Relaxed point defects in CaCu2O4 (I41/a)

Each is one defect in a periodic cell, named by the atoms that it adds and removes. Nearby atoms may have rearranged, and its site needn't be the most stable one. Unless it was free, the lattice is the bulk crystal's, which may come from another functional.

One interstitial He atom (Ca10Cu20HeO40), relaxed in r2SCAN with the lattice free:
71
Lattice="-0.0002 -0.0179 -9.3812 8.6305 -2.8428 4.6854 -2.8836 -8.5671 4.6742" pbc="T T T"
Cu 1.451 -1.448 -7.037
Cu 4.317 -1.445 -7.032
O -0.791 -3.017 -6.331
O -1.657 -6.381 -5.44
O 1.588 -2.26 -5.397
Cu -0.124 -5.736 -4.719
Cu 0.007 -2.862 -4.691
Cu 5.783 -2.843 -4.694
Cu 0.006 -0.015 -4.7
O 1.352 -5.041 -4.006
He 3.293 -5.243 -3.917
O 4.238 -3.395 -3.944
Ca 2.854 -7.243 -3.521
Ca 2.886 -1.424 -3.518
O 0.815 -8.445 -3.074
O -0.921 -5.882 -3.081
O 6.605 -2.716 -3.06
O 5.092 -5.821 -3.013
O 0.804 -2.688 -3.046
Cu 7.222 -4.292 -2.356
Cu 1.373 -4.27 -2.346
Cu 4.401 -4.251 -2.312
O -2.059 -8.451 -1.659
O 3.691 -8.442 -1.658
O 2.059 -5.839 -1.684
O 3.708 -2.711 -1.622
Ca -0.013 -7.14 -1.201
Ca 5.755 -7.147 -1.184
Ca 0.022 -1.419 -1.177
O 4.464 -10.826 -0.746
O 1.296 -9.177 -0.731
O -1.312 -5.105 -0.725
O 4.462 -5.104 -0.697
O 1.318 -3.466 -0.704
O 7.065 -3.479 -0.718
Cu 2.868 -8.568 -0.021
Cu 2.869 -5.711 -0.024
Cu 2.889 -2.858 0.005
O -1.303 -7.965 0.676
O 4.437 -7.958 0.686
O 1.293 -6.32 0.681
O 7.052 -6.316 0.69
O 4.461 -2.245 0.715
O 1.319 -0.614 0.706
Ca 5.729 -10.016 1.144
Ca -0.002 -4.29 1.161
Ca 5.761 -4.284 1.174
O 2.056 -8.698 1.616
O 3.675 -5.582 1.632
O 2.067 -3 1.638
O 7.818 -2.986 1.621
Cu -1.461 -7.157 2.311
Cu 1.423 -7.134 2.324
Cu 4.326 -7.149 2.325
Cu 7.172 -7.136 2.324
O -0.811 -8.71 3.029
O 4.933 -8.719 3.026
O 0.764 -5.585 3.042
O 6.608 -5.555 3.04
O 4.935 -2.99 3.065
Ca 2.88 -9.998 3.49
Ca 2.855 -4.272 3.482
O 1.575 -7.954 3.959
O 4.25 -6.352 3.97
Cu 0.002 -8.565 4.668
Cu 5.745 -8.565 4.662
Cu 5.819 -5.698 4.686
O 4.17 -9.18 5.37
O 7.387 -5.071 5.379
O 6.558 -8.426 6.295
Cu 4.316 -9.99 7.008
